Relaxed point defects in GeAs4Te7 (P-3m1)

Each is one defect in a periodic cell, named by the atoms that it adds and removes. Nearby atoms may have rearranged, and its site needn't be the most stable one. Unless it was free, the lattice is the bulk crystal's, which may come from another functional.

Te in place of one Ge atom (As28Ge6Te50, charge +2), relaxed in r2SCAN+rVV10:
84
Lattice="8.1527 7.0604 0 10.1908 -3.5302 0 -4.0763 0 -23.1758" pbc="T T T"
Ge 10.159 3.525 -23.167
Te 4.004 -2.32 -21.387
Te -1.983 1.205 -21.399
Te 2.024 1.164 -21.422
Te 6.101 1.155 -21.428
Te 10.183 1.163 -21.432
Te 4.079 4.617 -21.381
Te 8.146 4.7 -21.42
As 8.163 2.343 -19.581
As 12.236 2.359 -19.554
As 1.958 -1.191 -19.496
As 6.12 -1.189 -19.524
As 4.108 2.276 -19.517
As 0.055 2.381 -19.49
As 6.105 5.857 -19.542
Te 4.06 -0.065 -17.973
Te -0.037 -0.027 -17.962
Te 8.14 -0.026 -17.994
Te 2.052 3.506 -17.983
Te 6.106 3.49 -18.011
Te 10.166 3.487 -18.002
Te 14.242 3.486 -17.997
Te 8.156 -2.332 -14.974
Te 2.048 1.201 -14.974
Te 6.119 1.202 -14.974
Te 10.195 1.189 -14.969
Te 4.084 4.723 -14.971
Te 8.164 4.722 -14.976
Te 12.228 4.728 -14.978
As 2.029 -1.187 -13.398
As 6.1 -1.179 -13.402
As 10.183 -1.181 -13.402
As 8.139 2.348 -13.398
As 12.217 2.344 -13.405
As 4.069 2.351 -13.403
As 6.113 5.884 -13.405
Te -0.002 -0.003 -11.579
Te 4.072 -0.004 -11.587
Te 8.148 -0.003 -11.59
Te 12.227 0 -11.589
Te 6.114 3.532 -11.587
Te 10.19 3.533 -11.59
Te 14.265 3.532 -11.595
As 8.154 -2.355 -9.773
As 2.052 1.185 -9.772
As 6.128 1.182 -9.779
As 10.197 1.179 -9.774
As 4.084 4.711 -9.776
As 8.166 4.709 -9.778
As 12.239 4.717 -9.78
Te 2.034 -1.201 -8.201
Te 6.098 -1.193 -8.202
Te 10.178 -1.195 -8.208
Te 4.071 2.34 -8.208
Te 8.143 2.326 -8.204
Te 12.216 2.33 -8.203
Te 6.106 5.861 -8.205
Te 0.018 0.042 -5.188
Te 4.097 0.035 -5.179
Te 8.152 0.036 -5.169
Te 12.211 0.02 -5.203
Te 6.12 3.554 -5.188
Te 10.197 3.594 -5.213
Te 14.299 3.553 -5.218
As 14.212 1.14 -3.691
As 10.157 1.256 -3.673
As 8.141 4.717 -3.66
As 12.31 4.715 -3.681
As 8.157 -2.336 -3.636
As 2.035 1.166 -3.636
As 6.105 1.182 -3.595
Te 6.112 -1.174 -1.768
Te 10.183 -1.089 -1.801
Te 16.245 2.323 -1.785
Te 8.158 2.369 -1.757
Te 12.236 2.362 -1.76
Te 10.255 5.845 -1.797
Te 4.075 2.365 -1.749
Te 0.002 0.001 -0.003
Ge 4.102 -0.001 -0.011
Ge 8.14 0.042 -0.002
Ge 12.256 0.032 0
Ge 6.086 3.491 -0.003
Ge 10.208 3.486 -0.006
